Relaxed structures from a DFT study of the reaction Si2H6(g) → Si2H5* + H* (dissociative adsorption) at the two atoms of one dimer (bare Si and bare Si) on clean Si(001)-2×1, with one Sb atom just under the site

They can include metastable forms and reference structures, such as a clean host or a free molecule. Learned potentials proposed many of the starting structures, and made any amorphous part.

A slab (H38SbSi113, net moment 1 μB), relaxed in r2SCAN+rVV10 with the first 64 atoms held:
152
Lattice="15.3748 0 0 0 15.3748 0 0 0 27.5" pbc="T T F"
H 1.922 0.789 6
H 5.766 0.789 6
H 9.609 0.789 6
H 13.453 0.789 6
H 1.922 3.055 6
H 5.766 3.055 6
H 9.609 3.055 6
H 13.453 3.055 6
H 1.922 4.633 6
H 5.766 4.633 6
H 9.609 4.633 6
H 13.453 4.633 6
H 1.922 6.899 6
H 5.766 6.899 6
H 9.609 6.899 6
H 13.453 6.899 6
H 1.922 8.476 6
H 5.766 8.476 6
H 9.609 8.476 6
H 13.453 8.476 6
H 1.922 10.742 6
H 5.766 10.742 6
H 9.609 10.742 6
H 13.453 10.742 6
H 1.922 12.32 6
H 5.766 12.32 6
H 9.609 12.32 6
H 13.453 12.32 6
H 1.922 14.586 6
H 5.766 14.586 6
H 9.609 14.586 6
H 13.453 14.586 6
Si 1.922 1.922 6.968
Si 5.766 1.922 6.968
Si 9.609 1.922 6.968
Si 13.453 1.922 6.968
Si 1.922 5.766 6.968
Si 5.766 5.766 6.968
Si 9.609 5.766 6.968
Si 13.453 5.766 6.968
Si 1.922 9.609 6.968
Si 5.766 9.609 6.968
Si 9.609 9.609 6.968
Si 13.453 9.609 6.968
Si 1.922 13.453 6.968
Si 5.766 13.453 6.968
Si 9.609 13.453 6.968
Si 13.453 13.453 6.968
Si 0 1.922 8.327
Si 3.844 1.922 8.327
Si 7.687 1.922 8.327
Si 11.531 1.922 8.327
Si 0 5.766 8.327
Si 3.844 5.766 8.327
Si 7.687 5.766 8.327
Si 11.531 5.766 8.327
Si 0 9.609 8.327
Si 3.844 9.609 8.327
Si 7.687 9.609 8.327
Si 11.531 9.609 8.327
Si 0 13.453 8.327
Si 3.844 13.453 8.327
Si 7.687 13.453 8.327
Si 11.531 13.453 8.327
Si 3.875 0.003 9.697
Si 7.649 0.003 9.698
Si 11.546 -0.001 9.692
Si 15.317 -0.001 9.681
Si 3.891 3.84 9.673
Si 7.668 3.847 9.686
Si 11.58 3.842 9.686
Si 15.348 3.842 9.683
Si 3.853 7.692 9.68
Si 7.632 7.684 9.68
Si 11.559 7.688 9.677
Si 15.311 7.689 9.677
Si 3.9 11.53 9.678
Si 7.669 11.529 9.68
Si 11.585 11.53 9.685
Si 15.353 11.531 9.684
Si 1.897 0.004 10.943
Si 1.941 3.84 10.937
Si 1.887 7.694 10.939
Si 9.592 7.69 10.931
Si 1.949 11.533 10.94
Si 9.625 11.528 10.947
Si 9.596 0.014 10.984
Si 9.626 3.82 10.958
Si 5.773 3.817 11.123
Si 13.471 3.839 11.141
Si 5.736 7.711 11.125
Si 13.433 7.688 11.138
Si 5.787 11.533 11.127
Si 13.478 11.533 11.14
Si 13.433 15.368 11.138
Si 5.761 0.018 11.161
Si 9.699 5.766 12.221
Si 1.932 1.925 12.276
Si 9.613 1.927 12.327
Si 1.89 5.767 12.252
Si 1.92 9.613 12.271
Si 9.651 9.599 12.253
Si 9.647 13.444 12.281
Si 1.924 13.454 12.267
Si 13.468 1.915 12.542
Si 5.622 5.765 12.47
Si 13.452 5.763 12.542
Si 5.755 9.621 12.549
Si 13.454 9.612 12.542
Si 5.753 13.447 12.539
Si 5.8 1.937 12.595
Si 13.451 13.449 12.554
Si 0.11 1.81 13.803
Si 11.459 1.945 13.801
Si 3.748 2.046 13.813
Si 3.674 5.654 13.804
Si 11.428 5.756 13.787
Si 0.094 5.869 13.796
Si 0.1 9.506 13.803
Si 7.816 9.604 13.756
Si 3.733 9.729 13.813
Si 11.424 9.667 13.78
Si 3.735 13.35 13.803
Si 11.428 13.357 13.812
Si 7.781 13.488 13.782
Si 0.107 13.558 13.799
Si 7.834 2.038 13.858
Sb 7.78 5.659 13.921
Si 2.863 0.012 14.536
Si 0.978 3.841 14.544
Si 2.835 7.703 14.536
Si 0.99 11.532 14.54
Si 8.796 11.557 14.548
Si 8.504 0.035 14.855
Si 10.809 15.349 14.867
Si 10.717 3.838 14.951
Si 10.932 7.717 15.005
Si 8.537 7.825 15.105
Si 11.003 11.504 15.239
Si 3.201 3.846 15.284
Si 0.612 7.685 15.256
Si 3.215 11.541 15.272
Si 0.639 15.371 15.257
Si 8.359 3.681 15.533
H 13.727 5.187 16.283
H 7.97 7.828 16.482
H 13.009 8.855 17.044
Si 12.01 7.752 17.096
Si 13.102 5.721 17.527
H 12.128 4.715 18.022
H 11.05 8.048 18.193
H 14.168 5.908 18.546

A slab (H38SbSi113, net moment 1 μB), relaxed in r2SCAN+rVV10 with the first 64 atoms held:
152
Lattice="15.3748 0 0 0 15.3748 0 0 0 27.5" pbc="T T F"
H 1.922 0.789 6
H 5.766 0.789 6
H 9.609 0.789 6
H 13.453 0.789 6
H 1.922 3.055 6
H 5.766 3.055 6
H 9.609 3.055 6
H 13.453 3.055 6
H 1.922 4.633 6
H 5.766 4.633 6
H 9.609 4.633 6
H 13.453 4.633 6
H 1.922 6.899 6
H 5.766 6.899 6
H 9.609 6.899 6
H 13.453 6.899 6
H 1.922 8.476 6
H 5.766 8.476 6
H 9.609 8.476 6
H 13.453 8.476 6
H 1.922 10.742 6
H 5.766 10.742 6
H 9.609 10.742 6
H 13.453 10.742 6
H 1.922 12.32 6
H 5.766 12.32 6
H 9.609 12.32 6
H 13.453 12.32 6
H 1.922 14.586 6
H 5.766 14.586 6
H 9.609 14.586 6
H 13.453 14.586 6
Si 1.922 1.922 6.968
Si 5.766 1.922 6.968
Si 9.609 1.922 6.968
Si 13.453 1.922 6.968
Si 1.922 5.766 6.968
Si 5.766 5.766 6.968
Si 9.609 5.766 6.968
Si 13.453 5.766 6.968
Si 1.922 9.609 6.968
Si 5.766 9.609 6.968
Si 9.609 9.609 6.968
Si 13.453 9.609 6.968
Si 1.922 13.453 6.968
Si 5.766 13.453 6.968
Si 9.609 13.453 6.968
Si 13.453 13.453 6.968
Si 0 1.922 8.327
Si 3.844 1.922 8.327
Si 7.687 1.922 8.327
Si 11.531 1.922 8.327
Si 0 5.766 8.327
Si 3.844 5.766 8.327
Si 7.687 5.766 8.327
Si 11.531 5.766 8.327
Si 0 9.609 8.327
Si 3.844 9.609 8.327
Si 7.687 9.609 8.327
Si 11.531 9.609 8.327
Si 0 13.453 8.327
Si 3.844 13.453 8.327
Si 7.687 13.453 8.327
Si 11.531 13.453 8.327
Si 3.86 0.001 9.691
Si 7.629 0.001 9.69
Si 11.55 0.001 9.689
Si 15.325 -0.001 9.684
Si 3.877 3.838 9.677
Si 7.665 3.845 9.686
Si 11.583 3.843 9.69
Si 15.348 3.842 9.681
Si 3.845 7.69 9.675
Si 7.633 7.684 9.678
Si 11.572 7.688 9.672
Si 15.323 7.688 9.68
Si 3.899 11.531 9.686
Si 7.672 11.532 9.69
Si 11.592 11.531 9.686
Si 15.364 11.533 9.682
Si 9.602 7.705 10.915
Si 1.93 3.836 10.952
Si 9.622 3.833 10.962
Si 1.895 7.691 10.953
Si 1.949 11.533 10.953
Si 9.636 11.531 10.955
Si 1.898 15.372 10.959
Si 9.583 15.373 10.955
Si 5.773 3.808 11.119
Si 13.475 3.843 11.143
Si 5.73 7.717 11.115
Si 13.441 7.691 11.139
Si 5.792 11.537 11.142
Si 13.488 11.537 11.132
Si 13.435 15.37 11.135
Si 5.741 15.373 11.15
Si 9.722 5.79 12.215
Si 1.921 1.92 12.281
Si 9.62 1.915 12.299
Si 1.884 5.762 12.26
Si 1.929 9.611 12.275
Si 9.658 9.6 12.256
Si 1.928 13.449 12.283
Si 9.623 13.452 12.288
Si 5.564 5.763 12.442
Si 13.475 1.914 12.538
Si 13.458 5.766 12.546
Si 13.473 9.622 12.534
Si 13.472 13.453 12.545
Si 5.754 1.918 12.572
Si 5.745 9.612 12.553
Si 5.759 13.451 12.561
Si 7.815 9.61 13.742
Si 7.791 1.737 13.823
Si 0.11 1.812 13.811
Si 3.725 2.025 13.815
Si 11.461 2 13.802
Si 3.654 5.65 13.818
Si 11.434 5.726 13.8
Si 0.095 5.863 13.803
Si 0.114 9.513 13.791
Si 3.727 9.723 13.82
Si 11.445 9.677 13.766
Si 3.735 13.346 13.815
Si 11.453 13.354 13.805
Si 0.114 13.556 13.808
Si 7.792 13.567 13.805
Sb 7.741 5.788 13.886
Si 0.974 3.838 14.543
Si 2.833 7.702 14.534
Si 0.983 11.531 14.541
Si 8.741 11.588 14.517
Si 2.857 15.371 14.539
Si 8.862 3.61 14.644
Si 10.567 15.363 14.564
Si 10.996 7.724 15.002
Si 8.607 7.889 15.136
Si 0.61 7.692 15.246
Si 10.949 11.508 15.215
Si 3.198 3.832 15.286
Si 11.073 3.852 15.258
Si 3.206 11.537 15.278
Si 8.335 15.333 15.289
Si 0.634 15.37 15.265
H 13.853 10.184 16.33
H 8.016 7.847 16.502
H 12.917 6.452 17.097
Si 12.042 7.657 17.113
Si 13.336 9.561 17.58
H 11.027 7.463 18.185
H 12.52 10.565 18.307
H 14.491 9.167 18.428

A slab (H38SbSi113, net moment 1 μB), relaxed in r2SCAN+rVV10 with the first 64 atoms held:
152
Lattice="15.3748 0 0 0 15.3748 0 0 0 27.5" pbc="T T F"
H 1.922 0.789 6
H 5.766 0.789 6
H 9.609 0.789 6
H 13.453 0.789 6
H 1.922 3.055 6
H 5.766 3.055 6
H 9.609 3.055 6
H 13.453 3.055 6
H 1.922 4.633 6
H 5.766 4.633 6
H 9.609 4.633 6
H 13.453 4.633 6
H 1.922 6.899 6
H 5.766 6.899 6
H 9.609 6.899 6
H 13.453 6.899 6
H 1.922 8.476 6
H 5.766 8.476 6
H 9.609 8.476 6
H 13.453 8.476 6
H 1.922 10.742 6
H 5.766 10.742 6
H 9.609 10.742 6
H 13.453 10.742 6
H 1.922 12.32 6
H 5.766 12.32 6
H 9.609 12.32 6
H 13.453 12.32 6
H 1.922 14.586 6
H 5.766 14.586 6
H 9.609 14.586 6
H 13.453 14.586 6
Si 1.922 1.922 6.968
Si 5.766 1.922 6.968
Si 9.609 1.922 6.968
Si 13.453 1.922 6.968
Si 1.922 5.766 6.968
Si 5.766 5.766 6.968
Si 9.609 5.766 6.968
Si 13.453 5.766 6.968
Si 1.922 9.609 6.968
Si 5.766 9.609 6.968
Si 9.609 9.609 6.968
Si 13.453 9.609 6.968
Si 1.922 13.453 6.968
Si 5.766 13.453 6.968
Si 9.609 13.453 6.968
Si 13.453 13.453 6.968
Si 0 1.922 8.327
Si 3.844 1.922 8.327
Si 7.687 1.922 8.327
Si 11.531 1.922 8.327
Si 0 5.766 8.327
Si 3.844 5.766 8.327
Si 7.687 5.766 8.327
Si 11.531 5.766 8.327
Si 0 9.609 8.327
Si 3.844 9.609 8.327
Si 7.687 9.609 8.327
Si 11.531 9.609 8.327
Si 0 13.453 8.327
Si 3.844 13.453 8.327
Si 7.687 13.453 8.327
Si 11.531 13.453 8.327
Si 3.861 0.001 9.692
Si 7.629 0.001 9.691
Si 11.551 0 9.687
Si 15.326 -0.001 9.684
Si 3.878 3.839 9.678
Si 7.664 3.845 9.686
Si 11.582 3.844 9.689
Si 15.348 3.842 9.681
Si 3.845 7.69 9.676
Si 7.631 7.684 9.679
Si 11.57 7.688 9.672
Si 15.321 7.688 9.68
Si 3.9 11.531 9.686
Si 7.672 11.532 9.69
Si 11.591 11.531 9.685
Si 15.364 11.532 9.682
Si 9.6 7.704 10.916
Si 1.93 3.837 10.951
Si 9.622 3.832 10.961
Si 1.894 7.692 10.953
Si 1.95 11.533 10.953
Si 9.636 11.53 10.955
Si 1.899 15.372 10.96
Si 9.585 15.371 10.953
Si 5.773 3.808 11.122
Si 13.474 3.844 11.141
Si 5.73 7.716 11.117
Si 13.439 7.692 11.138
Si 5.792 11.537 11.143
Si 13.487 11.537 11.131
Si 13.435 15.37 11.133
Si 5.741 -0.001 11.153
Si 9.719 5.788 12.215
Si 1.924 1.921 12.28
Si 9.628 1.913 12.297
Si 1.879 5.764 12.261
Si 1.928 9.611 12.275
Si 9.657 9.599 12.256
Si 1.93 13.45 12.283
Si 9.625 13.452 12.287
Si 5.565 5.762 12.445
Si 13.475 1.913 12.536
Si 13.454 5.767 12.543
Si 13.47 9.622 12.533
Si 13.471 13.453 12.543
Si 5.758 1.918 12.577
Si 5.745 9.613 12.554
Si 5.762 13.452 12.563
Si 7.815 9.611 13.744
Si 7.801 1.732 13.819
Si 0.11 1.813 13.806
Si 3.725 2.03 13.819
Si 11.465 2 13.804
Si 3.651 5.652 13.818
Si 11.431 5.725 13.798
Si 0.088 5.866 13.806
Si 0.111 9.512 13.79
Si 3.727 9.724 13.82
Si 11.443 9.678 13.767
Si 3.737 13.347 13.818
Si 11.454 13.352 13.804
Si 0.112 13.556 13.805
Si 7.798 13.569 13.806
Sb 7.74 5.785 13.889
Si 0.965 3.841 14.543
Si 2.829 7.704 14.532
Si 0.978 11.531 14.54
Si 8.743 11.589 14.519
Si 2.86 15.372 14.543
Si 8.867 3.609 14.642
Si 10.572 15.362 14.566
Si 10.994 7.723 15.001
Si 8.606 7.889 15.137
Si 0.607 7.694 15.248
Si 10.951 11.509 15.218
Si 3.187 3.837 15.287
Si 11.079 3.854 15.259
Si 3.2 11.536 15.278
Si 8.339 15.334 15.296
Si 0.635 15.371 15.257
H 13.861 10.178 16.375
H 8.016 7.846 16.503
H 12.958 6.45 17.049
Si 12.055 7.633 17.103
Si 13.315 9.549 17.61
H 11.054 7.386 18.178
H 12.47 10.543 18.315
H 14.45 9.165 18.488

A slab (H38SbSi113, net moment 1 μB), relaxed in r2SCAN+rVV10 with the first 64 atoms held:
152
Lattice="15.3748 0 0 0 15.3748 0 0 0 27.5" pbc="T T F"
H 1.922 0.789 6
H 5.766 0.789 6
H 9.609 0.789 6
H 13.453 0.789 6
H 1.922 3.055 6
H 5.766 3.055 6
H 9.609 3.055 6
H 13.453 3.055 6
H 1.922 4.633 6
H 5.766 4.633 6
H 9.609 4.633 6
H 13.453 4.633 6
H 1.922 6.899 6
H 5.766 6.899 6
H 9.609 6.899 6
H 13.453 6.899 6
H 1.922 8.476 6
H 5.766 8.476 6
H 9.609 8.476 6
H 13.453 8.476 6
H 1.922 10.742 6
H 5.766 10.742 6
H 9.609 10.742 6
H 13.453 10.742 6
H 1.922 12.32 6
H 5.766 12.32 6
H 9.609 12.32 6
H 13.453 12.32 6
H 1.922 14.586 6
H 5.766 14.586 6
H 9.609 14.586 6
H 13.453 14.586 6
Si 1.922 1.922 6.968
Si 5.766 1.922 6.968
Si 9.609 1.922 6.968
Si 13.453 1.922 6.968
Si 1.922 5.766 6.968
Si 5.766 5.766 6.968
Si 9.609 5.766 6.968
Si 13.453 5.766 6.968
Si 1.922 9.609 6.968
Si 5.766 9.609 6.968
Si 9.609 9.609 6.968
Si 13.453 9.609 6.968
Si 1.922 13.453 6.968
Si 5.766 13.453 6.968
Si 9.609 13.453 6.968
Si 13.453 13.453 6.968
Si 0 1.922 8.327
Si 3.844 1.922 8.327
Si 7.687 1.922 8.327
Si 11.531 1.922 8.327
Si 0 5.766 8.327
Si 3.844 5.766 8.327
Si 7.687 5.766 8.327
Si 11.531 5.766 8.327
Si 0 9.609 8.327
Si 3.844 9.609 8.327
Si 7.687 9.609 8.327
Si 11.531 9.609 8.327
Si 0 13.453 8.327
Si 3.844 13.453 8.327
Si 7.687 13.453 8.327
Si 11.531 13.453 8.327
Si 3.874 0.002 9.695
Si 7.635 0.002 9.692
Si 3.895 3.839 9.675
Si 7.671 3.846 9.689
Si 11.585 3.843 9.684
Si 15.35 3.842 9.684
Si 3.851 7.691 9.679
Si 7.633 7.684 9.682
Si 11.558 7.688 9.678
Si 15.309 7.689 9.679
Si 3.905 11.532 9.681
Si 7.671 11.532 9.684
Si 11.589 11.53 9.685
Si 15.356 11.532 9.685
Si 11.543 15.373 9.689
Si 15.318 15.373 9.679
Si 1.897 0.002 10.94
Si 1.944 3.839 10.938
Si 1.885 7.693 10.94
Si 9.593 7.689 10.937
Si 1.952 11.533 10.94
Si 9.633 11.528 10.948
Si 9.584 0.009 10.965
Si 9.636 3.825 10.957
Si 5.777 3.81 11.128
Si 13.472 3.842 11.142
Si 5.734 7.711 11.124
Si 13.43 7.688 11.142
Si 5.792 11.544 11.136
Si 13.48 11.532 11.141
Si 13.431 15.366 11.129
Si 5.754 0.017 11.163
Si 9.701 5.767 12.235
Si 1.931 1.921 12.273
Si 9.579 1.921 12.305
Si 1.888 5.765 12.255
Si 1.92 9.613 12.271
Si 9.649 9.602 12.256
Si 9.616 13.447 12.282
Si 1.926 13.455 12.267
Si 13.471 1.908 12.531
Si 5.621 5.763 12.466
Si 13.448 5.763 12.549
Si 5.753 9.624 12.544
Si 13.451 9.613 12.547
Si 13.454 13.454 12.55
Si 5.811 1.929 12.603
Si 5.773 13.457 12.557
Si 7.808 9.617 13.75
Si 0.11 1.806 13.801
Si 3.75 2.038 13.807
Si 11.454 1.955 13.781
Si 3.676 5.653 13.802
Si 11.429 5.753 13.811
Si 0.092 5.87 13.803
Si 0.1 9.505 13.804
Si 3.733 9.73 13.811
Si 11.419 9.678 13.784
Si 11.432 13.345 13.812
Si 3.741 13.354 13.803
Si 0.108 13.559 13.8
Si 7.795 13.579 13.824
Si 7.847 1.946 13.87
Sb 7.771 5.648 13.924
Si 2.859 0.01 14.539
Si 0.981 3.838 14.535
Si 2.838 7.702 14.531
Si 0.991 11.532 14.538
Si 8.748 11.595 14.538
Si 10.519 15.352 14.559
Si 10.677 3.824 14.945
Si 10.912 7.727 15.01
Si 8.519 7.828 15.094
Si 8.3 0.036 15.22
Si 10.96 11.511 15.245
Si 3.2 3.84 15.274
Si 0.62 7.688 15.257
Si 3.215 11.544 15.27
Si 0.633 15.37 15.262
Si 8.324 3.639 15.515
H 7.966 7.833 16.478
H 13.174 8.201 17.146
Si 11.737 7.815 17.202
H 12.382 4.756 17.716
H 10.993 8.883 17.925
H 10.079 5.311 18.206
Si 11.486 5.777 18.318
H 11.831 5.933 19.755
